Relaxed structures from a DFT study of SiMe2(NMe2)2 adsorbed on bare Ni(111)

They can include metastable forms and reference structures, such as a clean host or a free molecule. Learned potentials proposed many of the starting structures, and made any amorphous part.

A slab (C6H18N2Ni64Si, net moment 49.8 μB), relaxed in r2SCAN+rVV10 with the first 32 atoms held:
91
Lattice="9.8011 0 0 -4.9006 8.488 0 0 0 27" pbc="T T F"
Ni 0 1.415 5
Ni 2.45 1.415 5
Ni 4.901 1.415 5
Ni 7.351 1.415 5
Ni -1.225 3.537 5
Ni 1.225 3.537 5
Ni 3.675 3.537 5
Ni 6.126 3.537 5
Ni -2.45 5.659 5
Ni 0 5.659 5
Ni 2.45 5.659 5
Ni 4.901 5.659 5
Ni -3.675 7.781 5
Ni -1.225 7.781 5
Ni 1.225 7.781 5
Ni 3.675 7.781 5
Ni 1.225 0.707 7.001
Ni 3.675 0.707 7.001
Ni 6.126 0.707 7.001
Ni 8.576 0.707 7.001
Ni 0 2.829 7.001
Ni 2.45 2.829 7.001
Ni 4.901 2.829 7.001
Ni 7.351 2.829 7.001
Ni -1.225 4.951 7.001
Ni 1.225 4.951 7.001
Ni 3.675 4.951 7.001
Ni 6.126 4.951 7.001
Ni -2.45 7.073 7.001
Ni 0 7.073 7.001
Ni 2.45 7.073 7.001
Ni 4.901 7.073 7.001
Ni 2.459 0.014 9.019
Ni -1.205 2.114 8.979
Ni 3.669 2.107 9.026
Ni 6.136 2.116 8.98
Ni -2.436 4.235 8.978
Ni 0.029 4.223 9.017
Ni 2.448 4.221 9.026
Ni 4.905 4.232 8.981
Ni -3.663 6.362 8.978
Ni -1.217 6.356 8.972
Ni 1.238 6.355 8.973
Ni 3.688 6.355 8.98
Ni -4.884 8.486 8.978
Ni 0.009 8.482 8.973
Ni 2.464 8.481 8.977
Ni 1.251 2.123 9.074
Ni 4.944 1.401 10.948
Ni 0.01 5.668 10.939
Ni 2.48 5.666 10.948
Ni -1.191 7.747 10.938
Ni 1.255 7.773 10.947
Ni -0.005 1.386 10.952
Ni 7.366 1.396 10.964
Ni -1.229 3.523 10.952
Ni 3.708 3.532 10.97
Ni 6.146 3.523 10.96
Ni -2.434 5.644 10.959
Ni 4.92 5.647 10.961
Ni -3.668 7.747 10.952
Ni 3.687 7.767 10.965
Ni 2.478 1.383 11.221
Ni 1.233 3.54 11.221
H 4.365 3.913 13.222
H -1.053 3.889 13.265
H 0.358 5.695 13.343
H -3.214 7.712 13.271
H -0.949 8.07 13.343
N 2.541 1.148 13.389
H 4.673 1.193 13.404
N 1.044 3.702 13.388
H 2.117 5.545 13.413
H -0.501 2.24 13.548
H 0.513 0.506 13.56
C 1.516 0.165 13.811
C 3.853 0.581 13.784
C -0.314 3.282 13.804
C 1.182 5.124 13.787
Si 2.339 2.746 14.165
C 3.939 3.681 14.207
H 3.799 4.628 14.734
H 4.685 3.105 14.76
H 3.937 0.486 14.878
H -0.466 3.435 14.881
H 1.132 5.241 14.881
H -3.319 8.447 14.888
C 1.842 2.455 15.951
H 0.907 1.908 16.071
H 2.623 1.894 16.47
H 1.737 3.411 16.471

A slab (C6H18N2Ni64Si, net moment 49.3 μB), relaxed in r2SCAN+rVV10 with the first 32 atoms held:
91
Lattice="9.8011 0 0 -4.9006 8.488 0 0 0 27" pbc="T T F"
Ni 0 1.415 5
Ni 2.45 1.415 5
Ni 4.901 1.415 5
Ni 7.351 1.415 5
Ni -1.225 3.537 5
Ni 1.225 3.537 5
Ni 3.675 3.537 5
Ni 6.126 3.537 5
Ni -2.45 5.659 5
Ni 0 5.659 5
Ni 2.45 5.659 5
Ni 4.901 5.659 5
Ni -3.675 7.781 5
Ni -1.225 7.781 5
Ni 1.225 7.781 5
Ni 3.675 7.781 5
Ni 1.225 0.707 7.001
Ni 3.675 0.707 7.001
Ni 6.126 0.707 7.001
Ni 8.576 0.707 7.001
Ni 0 2.829 7.001
Ni 2.45 2.829 7.001
Ni 4.901 2.829 7.001
Ni 7.351 2.829 7.001
Ni -1.225 4.951 7.001
Ni 1.225 4.951 7.001
Ni 3.675 4.951 7.001
Ni 6.126 4.951 7.001
Ni -2.45 7.073 7.001
Ni 0 7.073 7.001
Ni 2.45 7.073 7.001
Ni 4.901 7.073 7.001
Ni 4.898 0.005 9.007
Ni -1.196 2.106 8.985
Ni 1.257 2.101 9.013
Ni 3.674 2.102 9.006
Ni 6.129 2.102 8.979
Ni -2.436 4.235 8.966
Ni 0.02 4.231 8.981
Ni 2.468 4.231 8.987
Ni 4.911 4.233 8.967
Ni -3.66 6.38 8.999
Ni -1.218 6.376 8.987
Ni 1.232 6.361 8.973
Ni 3.689 6.359 8.97
Ni -4.877 8.481 9.012
Ni 2.46 8.484 8.977
Ni 2.44 0.002 9.084
Ni 6.197 3.537 10.907
Ni -2.409 5.615 10.941
Ni 4.904 5.629 10.909
Ni 2.443 5.659 10.948
Ni 3.649 7.765 10.946
Ni 0.03 1.412 10.972
Ni 4.944 1.399 11.016
Ni 7.389 1.401 10.953
Ni -1.196 3.518 10.963
Ni 1.224 3.541 10.962
Ni 3.678 3.554 10.971
Ni 0.022 5.641 10.965
Ni -1.199 7.731 11.011
Ni 1.236 7.76 10.962
Ni -3.71 7.723 11.192
Ni 2.513 1.393 11.266
C 3.887 2.37 12.597
H 4.086 3.497 12.672
H 4.892 1.911 12.823
Si 2 0.285 13.214
H 1.223 3.152 13.181
H 3.628 7.011 13.227
N -4.09 7.394 13.234
H 8.977 0.238 13.407
H 5.388 5.323 13.449
H -2.709 5.796 13.419
H -0.884 7.246 13.437
H 3.314 2.212 13.514
C 4.351 7.706 13.683
C 6.102 6.09 13.774
C -1.379 8.007 14.051
H -0.203 2.842 14.174
C 0.896 2.775 14.158
H 4.264 0.286 14.268
N 1.375 1.432 14.376
H 4.271 7.603 14.773
H 1.288 3.457 14.925
H 6.108 6.109 14.873
H -1.652 7.53 14.998
C 1.122 0.998 15.736
H -3.481 8.447 15.883
H 0.056 1.08 15.994
H 1.682 1.61 16.457

A slab (C6H18N2Ni64Si, net moment 39.3 μB), relaxed in rev-vdW-DF2 with the first 32 atoms held:
91
Lattice="9.8913 0 0 -4.9457 8.5661 0 0 0 27.2484" pbc="T T F"
Ni 0 1.428 5.046
Ni 2.472 1.428 5.046
Ni 4.946 1.428 5.046
Ni 7.419 1.428 5.046
Ni -1.236 3.57 5.046
Ni 1.236 3.57 5.046
Ni 3.709 3.57 5.046
Ni 6.182 3.57 5.046
Ni -2.473 5.711 5.046
Ni 0 5.711 5.046
Ni 2.473 5.711 5.046
Ni 4.946 5.711 5.046
Ni -3.709 7.853 5.046
Ni -1.236 7.853 5.046
Ni 1.236 7.853 5.046
Ni 3.709 7.853 5.046
Ni 1.236 0.714 7.065
Ni 3.709 0.714 7.065
Ni 6.182 0.714 7.065
Ni 8.655 0.714 7.065
Ni 0 2.855 7.065
Ni 2.472 2.855 7.065
Ni 4.946 2.855 7.065
Ni 7.419 2.855 7.065
Ni -1.236 4.997 7.065
Ni 1.236 4.997 7.065
Ni 3.709 4.997 7.065
Ni 6.182 4.997 7.065
Ni -2.473 7.138 7.065
Ni 0 7.138 7.065
Ni 2.473 7.138 7.065
Ni 4.946 7.138 7.065
Ni 0.007 0.003 9.063
Ni 2.473 0.023 9.103
Ni -1.226 2.138 9.064
Ni 3.695 2.128 9.11
Ni 6.185 2.14 9.066
Ni -2.467 4.279 9.064
Ni 0.025 4.263 9.105
Ni 2.46 4.268 9.108
Ni 4.941 4.274 9.069
Ni -3.704 6.422 9.064
Ni -1.237 6.418 9.057
Ni 1.24 6.421 9.058
Ni 3.715 6.419 9.066
Ni 0.003 8.563 9.059
Ni 2.481 8.565 9.068
Ni 1.264 2.151 9.178
Ni 4.97 1.421 11.045
Ni -1.257 3.564 11.045
Ni -0.007 5.727 11.034
Ni 2.485 5.726 11.042
Ni -3.72 7.829 11.04
Ni -1.221 7.829 11.034
Ni -0.024 1.411 11.054
Ni 7.417 1.421 11.07
Ni 3.72 3.568 11.062
Ni 6.185 3.566 11.063
Ni -2.473 5.705 11.064
Ni 4.949 5.706 11.064
Ni 3.707 7.847 11.068
Ni 1.247 7.853 11.052
Ni 2.484 1.4 11.34
Ni 1.228 3.586 11.339
H 4.418 3.923 13.303
H -1.027 4.008 13.403
H -3.336 7.813 13.39
H 4.674 1.134 13.54
N 2.53 1.154 13.493
N 1.077 3.767 13.497
H 2.209 5.588 13.519
H 0.443 5.789 13.458
H -1.048 8.102 13.455
H 0.468 0.581 13.644
H -0.509 2.334 13.681
C 1.463 0.207 13.917
C 3.823 0.541 13.906
C -0.291 3.378 13.936
C 1.258 5.19 13.901
Si 2.374 2.776 14.268
C 4.004 3.68 14.299
H 4.751 3.071 14.831
H 3.89 4.624 14.853
H 1.508 0.016 15.007
H 3.884 0.434 15.009
H -0.421 3.535 15.024
H 1.216 5.304 15.004
C 1.886 2.503 16.069
H 0.932 1.977 16.207
H 2.668 1.923 16.585
H 1.813 3.472 16.588

A slab (C6H18N2Ni64Si, net moment 39.6 μB), relaxed in vdW-DF2 with the first 32 atoms held:
91
Lattice="10.2343 0 0 -5.1172 8.8632 0 0 0 28.1934" pbc="T T F"
Ni 0 1.478 5.221
Ni 2.558 1.478 5.221
Ni 5.118 1.478 5.221
Ni 7.676 1.478 5.221
Ni -1.279 3.693 5.221
Ni 1.279 3.693 5.221
Ni 3.837 3.693 5.221
Ni 6.397 3.693 5.221
Ni -2.558 5.909 5.221
Ni 0 5.909 5.221
Ni 2.558 5.909 5.221
Ni 5.118 5.909 5.221
Ni -3.837 8.125 5.221
Ni -1.279 8.125 5.221
Ni 1.279 8.125 5.221
Ni 3.837 8.125 5.221
Ni 1.279 0.738 7.31
Ni 3.837 0.738 7.31
Ni 6.397 0.738 7.31
Ni 8.955 0.738 7.31
Ni 0 2.954 7.31
Ni 2.558 2.954 7.31
Ni 5.118 2.954 7.31
Ni 7.676 2.954 7.31
Ni -1.279 5.17 7.31
Ni 1.279 5.17 7.31
Ni 3.837 5.17 7.31
Ni 6.397 5.17 7.31
Ni -2.558 7.386 7.31
Ni 0 7.386 7.31
Ni 2.558 7.386 7.31
Ni 5.118 7.386 7.31
Ni 0.001 0.003 9.378
Ni 2.555 0.023 9.419
Ni 5.115 0.001 9.376
Ni 7.677 0.001 9.385
Ni -1.276 2.215 9.378
Ni 3.819 2.207 9.422
Ni 6.395 2.217 9.381
Ni -2.559 4.431 9.378
Ni 0.016 4.417 9.416
Ni 2.543 4.421 9.418
Ni 5.111 4.428 9.382
Ni -3.837 6.647 9.378
Ni -1.284 6.645 9.372
Ni 1.278 6.646 9.377
Ni 3.839 6.645 9.381
Ni 1.296 2.223 9.475
Ni -0.03 1.464 11.437
Ni 5.131 1.476 11.433
Ni -1.305 3.693 11.431
Ni 3.845 3.701 11.44
Ni -2.565 5.908 11.448
Ni -0.013 5.926 11.426
Ni 2.56 5.925 11.432
Ni -3.853 8.109 11.429
Ni -1.273 8.11 11.425
Ni 1.28 8.128 11.443
Ni 7.667 1.475 11.455
Ni 6.392 3.694 11.45
Ni 5.113 5.91 11.451
Ni 3.828 8.123 11.456
Ni 2.558 1.468 11.69
Ni 1.266 3.702 11.656
H 4.363 4.039 13.988
H -3.404 8.205 14.049
H -1.014 3.987 14.062
H 0.399 5.83 14.102
H -1.111 8.542 14.09
H 4.744 1.272 14.238
N 2.6 1.262 14.271
N 1.091 3.834 14.304
H 2.148 5.697 14.262
H 0.553 0.626 14.359
H -0.456 2.352 14.391
C 1.542 0.258 14.62
C 3.93 0.645 14.595
C -0.3 3.399 14.645
C 1.201 5.296 14.617
C 4.023 3.823 15.005
Si 2.403 2.87 15.066
H 4.813 3.26 15.508
H 3.919 4.776 15.53
H 1.563 0.003 15.69
H 4.048 0.474 15.677
H -0.523 3.548 15.711
H 1.103 5.492 15.697
C 1.965 2.588 16.895
H 1.028 2.046 17.038
H 2.756 2.022 17.397
H 1.874 3.548 17.413
